Relaxed structures from a DFT study of gaseous Rh(O2CH); name: (formato)rhodium

They can include metastable forms and fragments. An ion may have rearranged or come apart. Learned potentials proposed many of the starting structures.

The neutral form of Rh(O2CH) (1 C, 1 H, 2 O and 1 Rh atoms, triplet), relaxed in ωB97X-D3(BJ):
5
pbc="F F F"
Rh 1.975 -0.327 -0.01
O 0.259 1.075 0.02
C -0.521 0.086 0.003
O -0.106 -1.103 -0.021
H -1.607 0.269 0.009

The cation of Rh(O2CH) (1 C, 1 H, 2 O and 1 Rh atoms, charge +1, doublet), relaxed in ωB97X-D3(BJ):
5
pbc="F F F"
Rh 1.801 -0.295 -0.009
O 0.336 1.026 0.012
C -0.525 0.086 0.003
O -0.01 -1.08 -0.013
H -1.603 0.263 0.007

The anion of Rh(O2CH) (1 C, 1 H, 2 O and 1 Rh atoms, charge -1, quartet), relaxed in ωB97X-D3(BJ):
5
pbc="F F F"
Rh 0.327 1.366 -1.703
O 0.743 -0.703 -0.443
C -0.083 -0.344 0.43
O -0.744 0.72 0.428
H -0.242 -1.038 1.288
